Relaxed structures: amorphous Zr69Si26Hf5 oxide

A learned potential made each cell by melting and quenching, and DFT then relaxed it at 0 K.

A cell of the glass, with its volume free (Hf2O68Si9Zr23), relaxed in r2SCAN+rVV10:
102
Lattice="11.2938 0 0 0 11.2938 0 0 0 11.2938" pbc="T T T"
O 4.085 6.794 0.244
O 7.225 7.46 0.24
O 10.861 2.119 0.332
O 3.081 9.953 0.9
Zr 1.341 1.575 1.037
Zr 2.712 5.182 0.95
O 8.775 0.688 1.261
O 1.947 3.419 1.357
O 1.874 7.023 1.44
Zr 5.43 7.76 1.434
Zr 8.681 8.029 1.537
O 4.999 0.196 1.596
O 0.27 0.033 1.916
Zr 7.029 11.256 1.897
O 7.224 9.254 2.174
O 6.081 6.116 2.282
O 10.245 9.014 2.413
Zr 3.534 10.5 2.737
O 2.491 1.025 2.856
Si 0.171 10.053 2.851
O 4.15 8.35 2.95
O 1.671 9.386 3.017
O 3.214 5.493 3.07
O 7.377 3.84 3.167
O 8.671 7.019 3.33
Zr 2.034 7.294 3.507
O 6.874 0.859 3.733
Zr 7.134 5.697 3.809
O 5.13 10.339 4.027
O 0.143 7.193 4.086
O 9.552 1.318 4.245
O 2.402 3.316 4.187
Si 2.381 1.73 4.361
Zr 8.04 2.512 4.435
O 10.993 10.114 4.427
Si 3.161 4.679 4.517
Zr 9.983 8.251 4.704
O 9.303 4.178 5.047
O 6.18 7.141 4.996
O 1.056 1.271 5.094
O 3.752 1.275 5.069
Zr 4.772 8.592 5.108
O 2.85 8.048 5.188
O 4.56 4.537 5.302
O 2.129 5.643 5.337
Zr 5.519 0.533 5.416
Zr 10.617 0.524 5.718
O 6.381 2.463 5.69
O 9.07 10.112 6.049
O 7.174 5.108 6.089
O 9.04 6.786 6.078
Si 8.819 5.145 6.18
O 4.435 10.2 6.46
O 11.02 8.212 6.608
O 6.775 9.023 6.597
O 6.963 0.317 6.951
Zr 5.55 3.785 6.978
O 4.484 7.476 6.967
Si 7.809 10.199 7.044
O 9.758 1.861 7.063
Zr 2.435 6.7 7.059
Zr 6.619 7.035 7.175
O 0.33 10.879 7.269
O 2.033 8.816 7.524
Si 0.513 9.348 7.517
O 9.303 4.962 7.71
O 4.359 2.476 7.892
O 3.413 5.152 8.033
O 0.702 6.075 8.081
Hf 9.98 7.045 8.123
Hf 4.104 9.236 8.218
O 7.267 2.796 8.31
O 6.01 5.366 8.312
Zr 9.392 2.993 8.538
O 8.129 7.621 8.523
O 8.106 10.315 8.664
O 10.854 8.934 8.883
O 5.659 7.891 9.016
O 5.455 10.579 9.01
Zr 6.927 0.912 9.115
O 11.175 3.747 9.235
O 3.056 7.477 9.252
Si 0.349 5.271 9.531
Zr 4.484 6.054 9.495
Zr 3.713 2.686 9.746
O 3.052 9.978 9.764
O 10.359 6.216 9.918
O 8.777 1.636 10.045
Zr 7.086 9.005 10.054
O 5.299 1.638 10.256
Si 10.6 9.508 10.431
O 10.519 11.103 10.541
O 1.583 5.393 10.561
O 4.124 4.363 10.742
O 2.721 1.274 10.822
Zr 4.502 11.011 10.893
O 9.183 8.919 10.964
O 6.902 11.008 10.995
Zr 2.445 8.358 11.068
O 0.56 8.887 11.202
O 5.309 9.126 11.237
Si 9.712 1.039 11.284

A cell of the glass, with its volume free (HfO68Si9Zr24), relaxed in r2SCAN+rVV10:
102
Lattice="10.9703 0 0 0 10.9703 0 0 0 10.9703" pbc="T T T"
Zr 8.517 9.114 0.202
O 0.708 6.861 0.322
O 6.745 5.496 0.442
O 6.292 2.656 0.748
O 4.337 4.256 0.66
Si 8.218 6.108 0.684
O 3.943 7.128 0.891
O 10.396 9.119 0.946
O 2.065 9.103 0.965
O 3.874 0.912 1.063
O 9.242 4.967 1.237
Si 0.687 8.195 1.245
Si 3.677 8.7 1.153
O 7.692 10.514 1.356
O 0.91 0.791 1.671
O 8.119 7.432 1.657
O 8.771 1.926 1.767
O 2.35 5.233 1.812
Zr 4.971 2.335 2.152
Zr 4.652 5.592 2.246
O 4.08 9.086 2.654
Zr 9.251 3.666 2.761
O 5.769 7.112 2.903
O 0.785 7.92 2.86
Zr 8.009 0.368 3.163
O 6.138 1.084 3.166
O 3.111 2.913 3.214
O 5.578 4.033 3.237
O 0.2 3.25 3.384
Zr 0.79 1.208 3.545
O 7.961 5.083 3.634
Zr 1.866 4.864 3.67
Zr 7.635 7.135 3.653
O 8.355 9.144 3.725
O 3.564 6.16 3.889
O 9.927 0.675 4.24
O 1.257 10.256 4.227
O 8.251 2.527 4.255
Si 1.053 8.636 4.284
Zr 4.462 8.067 4.359
O 0.352 5.796 4.479
Si 3.342 2.63 4.826
O 2.325 1.39 5.009
Zr 6.687 3.731 5.026
O 2.468 8.305 5.003
O 4.879 2.353 5.271
O 6.312 7.595 5.263
O 4.529 10.036 5.271
O 7.573 10.917 5.282
O 10.849 8.41 5.411
O 2.814 4.012 5.495
O 8.74 7.038 5.486
Zr 8.881 9.174 5.691
Zr 8.933 1.454 6.003
Zr 5.721 0.443 6.149
Zr 2.495 10.403 6.135
O 8.137 4.585 6.203
O 5.576 5.078 6.208
Zr 10.54 6.25 6.25
O 7.142 2.174 6.579
O 9.473 10.664 6.936
O 0.117 4.436 6.968
Hf 7.144 6.491 6.969
O 3.874 0.767 7.139
O 2.925 6.378 7.087
O 1.079 0.375 7.171
Zr 3.929 4.732 7.313
O 7.96 8.481 7.406
O 2.593 9.028 7.546
O 9.839 2.187 7.725
O 6.135 10.317 7.728
O 9.189 6.091 7.911
O 0.611 7.182 7.913
O 2.643 2.934 8.015
Si 2.269 7.547 8.041
O 5.744 7.571 7.976
Zr 8.52 3.97 8.138
Si 6.615 8.89 8.324
Si 3.769 1.805 8.368
Zr 0.646 3.284 8.497
Zr 10.632 0.174 8.578
O 5.059 2.724 8.586
O 6.877 5.077 8.568
O 4.212 5.112 9.269
O 10.009 4.235 9.522
Zr 10.638 6.162 9.543
O 7.674 2.853 9.624
O 1.387 4.851 9.585
O 2.651 7.334 9.569
O 3.451 0.793 9.65
O 0.763 9.977 9.721
O 0.691 1.606 9.794
O 7.056 8.904 9.866
O 9.033 10.911 10.025
Zr 5.886 4.075 10.125
O 6.069 0.522 10.295
O 8.961 6.927 10.429
Zr 2.81 5.695 10.732
Si 4.612 0.203 10.752
Zr 1.682 0.22 10.932
Zr 7.797 1.343 10.93
O 4.314 9.599 10.927

A cell of the glass, with its volume free (Hf2O68Si9Zr23), relaxed in r2SCAN+rVV10:
102
Lattice="11.0217 0 0 0 11.0217 0 0 0 11.0217" pbc="T T T"
Zr 0.297 7.609 0.333
O 8.618 3.931 0.443
O 9.298 1.389 0.494
O 9.732 6.322 0.541
O 3.648 2.197 0.698
Si 6.051 7.335 0.69
Si 3.392 8.526 0.728
O 9.952 9.25 0.709
O 3.174 10.145 0.849
O 7.531 7.892 1.108
O 6.172 5.835 1.292
Zr 7.059 0.75 1.365
O 2.112 7.821 1.407
O 4.802 8.088 1.36
Zr 10.251 3.065 1.544
Zr 8.109 5.579 1.483
O 1.221 2.343 1.805
Si 2.833 2.698 1.973
O 5.43 10.955 2.059
O 0.055 4.782 2.188
O 8.154 10.459 2.331
O 2.99 4.228 2.425
Zr 8.971 8.715 2.428
O 10.906 7.723 2.483
O 7.229 2.08 2.802
O 1.645 10.516 2.905
Zr 3.728 10.751 2.895
O 3.114 1.654 3.246
O 10.085 1.864 3.234
O 8.635 6.667 3.235
O 8.701 4.195 3.275
Zr 1.471 4.997 3.474
Zr 1.195 8.621 3.614
O 3.473 8.74 3.593
Zr 0.91 1.242 3.671
O 10.44 9.897 3.836
Si 9.063 5.461 4.267
Zr 8.265 2.323 4.417
O 2.018 6.752 4.357
O 1.281 3.297 4.572
O 8.321 8.862 4.657
O 10.553 5.383 4.899
Si 9.358 10.029 5.035
Si 4.181 8.833 5.067
O 5.725 8.457 5.15
O 8.815 0.515 5.256
O 3.793 10.427 5.258
O 7.945 5.569 5.435
O 1.142 0.571 5.518
O 0.842 8.279 5.742
O 6.836 2.531 5.81
Zr 7.349 7.435 5.837
O 9.83 2.738 6.01
Si 1.983 7.09 6.104
O 3.522 7.815 6.19
Zr 0.356 3.985 6.305
O 1.95 5.446 6.47
O 10.058 9.954 6.491
O 4.53 1.495 6.752
Zr 2.808 0.468 6.882
Zr 10.478 0.927 6.893
Si 5.966 2.133 7.088
O 8.829 7.808 7.125
O 1.118 2.27 7.287
O 6.398 7.065 7.624
O 1.67 7.423 7.822
Zr 11.014 8.688 7.883
O 1.012 10.643 7.944
O 3.493 9.875 7.992
O 6.895 1.132 8.107
O 5.629 3.365 8.122
O 0.258 4.555 8.302
Zr 4.603 8.152 8.416
O 4.142 6.157 8.491
O 6.38 9.476 8.508
O 9.945 1.374 8.814
O 8.476 3.943 8.773
Zr 2.165 5.56 8.767
O 2.889 1.294 8.947
Zr 6.084 5.242 8.976
Zr 8.043 7.957 8.965
O 9.372 9.59 8.961
O 10.127 7.188 9.179
Si 6.421 10.959 9.199
Zr 1.09 2.441 9.353
O 2.706 3.707 9.437
O 5.001 0.355 9.833
Hf 9.852 5.189 9.776
O 7.881 6.066 9.804
Zr 2.489 10.466 9.809
Zr 8.283 2.358 9.896
Hf 4.529 2.531 9.988
O 0.804 9.16 9.976
O 5.899 7.461 10.085
O 3.419 8.42 10.112
O 7.648 10.985 10.3
O 5.133 4.436 10.374
O 1.149 6.063 10.36
Zr 10.114 10.755 10.417
O 0.931 0.713 10.514
O 10.877 3.485 10.596
O 6.497 2.233 10.795

A cell of the glass, with its volume free (HfO66Si9Zr23), relaxed in r2SCAN+rVV10:
99
Lattice="10.7406 0 0 0 10.7406 0 0 0 10.7406" pbc="T T T"
Si 10.344 8.14 0.042
O 9.377 9.443 0.013
O 2.432 6.038 0.097
O 4.442 0.794 0.188
Zr 3.168 4.192 0.356
Zr 2.465 0.339 0.488
Zr 9.215 0.788 0.463
O 2.166 2.473 0.541
O 3.21 9.068 0.496
Zr 8.815 4.893 0.75
O 7.068 1.191 0.943
O 9.539 2.76 0.929
O 0.423 0.763 0.998
O 4.967 3.786 0.952
O 7.54 6.591 1.082
O 5.465 8.038 1.524
O 10.702 4.869 1.551
O 0.044 8.015 1.626
Zr 0.576 2.836 1.82
O 7.449 3.947 1.806
Si 5.949 3.692 2.236
O 2.316 4.253 2.398
Zr 1.14 6.325 2.448
O 2.851 7.123 2.483
O 2.5 10.458 2.482
Zr 3.859 8.821 2.596
O 9.031 0.509 2.674
Zr 6.881 0.341 2.828
O 7.756 9.057 2.827
Zr 6.785 7.248 2.904
O 5.755 2.353 3.149
O 5.593 5.06 3.124
O 5.202 10.261 3.28
Zr 9.741 9.203 3.392
O 8.376 6.376 3.723
O 0.629 2.491 3.825
O 0.208 7.594 4.027
O 5.174 7.219 4.213
O 0.891 5.327 4.337
O 0.1 10.68 4.33
O 8.772 3.483 4.382
Zr 2.092 0.054 4.469
O 3.165 1.741 4.536
Zr 2.321 3.756 4.512
Si 4.89 5.514 4.55
O 3.054 8.966 4.594
O 7.346 1.031 4.686
Zr 9.319 1.652 4.655
O 3.283 5.843 4.818
O 4.381 3.815 5.069
Zr 5.277 1.79 5.181
Zr 8.186 5.167 5.263
Si 0.406 6.567 5.288
O 9.067 9.12 5.259
O 6.086 5.392 5.709
Hf 3.437 7.562 6.048
O 9.943 5.923 6.134
O 5.076 10.671 6.087
O 1.355 7.378 6.333
O 7.695 7.18 6.402
O 1.974 10.436 6.523
O 6.248 2.778 6.631
O 2.014 3.926 6.553
Si 8.492 8.559 6.643
O 9.26 2.063 6.718
O 5.305 8.17 6.782
O 3.831 1.992 7.124
Si 5.827 9.677 7.133
O 7.442 9.671 7.24
Zr 4.328 3.923 7.324
O 8.011 4.833 7.308
O 4.05 5.98 7.291
Zr 6.141 6.379 7.686
O 9.725 8.126 7.671
Zr 3.408 0.241 7.847
Zr 0.851 9.127 7.812
O 10.389 10.68 7.822
Si 10.081 1.488 8.009
O 2.886 8.48 7.951
Si 1.411 3.827 8.075
O 0.682 2.379 8.261
Zr 7.421 3.055 8.34
Zr 9.379 6.002 8.334
O 0.411 5.018 8.458
O 5.084 10.099 8.507
O 5.794 4.458 8.597
O 2.823 3.872 8.965
O 7.557 7.031 8.983
O 9.014 1.641 9.243
O 6.274 1.734 9.276
O 2.047 10.712 9.277
O 5.04 7.218 9.534
O 8.54 4.391 9.608
O 0.893 8.311 9.746
Zr 3.081 7.683 9.877
O 9.755 6.682 10.341
O 6.645 9.931 10.425
Si 5.994 0.688 10.472
Zr 6.625 7.96 10.545
